Relaxed surfaces of LiFrAl4Sb2Te4 (I-4m2)

Miller indices refer to the conventional cell with roughly a = 4.3 Å, c = 41.4 Å. A slab's termination, or an adsorbate's site, needn't be the most stable one. Unless it was free, the lattice is the bulk crystal's, which may come from another functional.

A (001) slab (8 Al, 2 Fr, 2 Li, 4 Sb and 8 Te atoms), relaxed in r2SCAN+rVV10:
24
Lattice="6.1008 0 0 0 6.1008 0 0 0 37.3952" pbc="T T F"
Fr 1.525 1.525 8.757
Te 4.576 1.525 10.846
Te 1.525 4.576 10.848
Al 3.074 3.074 12.401
Al 6.077 6.078 12.401
Sb 1.525 1.525 13.918
Sb 4.576 4.576 13.973
Al 3.038 0.011 15.49
Al 0.012 3.039 15.49
Te 4.576 1.525 17.038
Te 1.525 4.576 17.04
Li 6.096 0 18.698
Li 3.056 3.05 18.698
Te 1.525 1.525 20.355
Te 4.576 4.576 20.357
Al 0.012 3.062 21.905
Al 3.038 6.089 21.905
Sb 4.576 1.525 23.422
Sb 1.525 4.576 23.477
Al 6.077 0.023 24.994
Al 3.074 3.027 24.994
Te 1.525 1.525 26.547
Te 4.576 4.576 26.549
Fr 1.525 4.576 28.638

A (001) slab (16 Al, 4 Fr, 4 Li, 8 Sb and 16 Te atoms), relaxed in r2SCAN+rVV10 with the first 26 atoms held:
48
Lattice="6.1008 0 0 0 6.1008 0 0 0 58.0904" pbc="T T F"
Li 0 0 18.698
Li 3.05 3.05 18.698
Te 1.525 1.525 20.366
Te 4.576 4.576 20.366
Al 3.05 0 21.912
Al 0 3.05 21.912
Sb 4.576 1.525 23.455
Sb 1.525 4.576 23.455
Al 0 0 24.998
Al 3.05 3.05 24.998
Te 1.525 1.525 26.554
Te 4.576 4.576 26.554
Fr 4.576 1.525 29.045
Fr 1.525 4.576 29.045
Te 1.525 1.525 31.536
Te 4.576 4.576 31.536
Al 3.05 0 33.092
Al 0 3.05 33.092
Sb 4.576 1.525 34.635
Sb 1.525 4.576 34.635
Al 0 0 36.178
Al 3.05 3.05 36.178
Te 1.525 1.525 37.724
Te 4.576 4.576 37.724
Li 3.05 0 39.393
Li 0 3.05 39.393
Fr 1.525 1.525 8.757
Te 4.576 1.525 10.846
Te 1.525 4.576 10.848
Al 3.074 3.074 12.401
Al 6.077 6.078 12.401
Sb 1.525 1.525 13.918
Sb 4.576 4.576 13.973
Al 3.038 0.011 15.49
Al 0.012 3.039 15.49
Te 4.576 1.525 17.038
Te 1.525 4.576 17.04
Te 4.576 1.525 41.05
Te 1.525 4.576 41.052
Al 3.062 3.062 42.6
Al 6.089 6.089 42.6
Sb 1.525 1.525 44.117
Sb 4.576 4.576 44.172
Al 3.026 0.023 45.689
Al 0.024 3.027 45.689
Te 4.576 1.525 47.243
Te 1.525 4.576 47.244
Fr 4.576 4.576 49.334
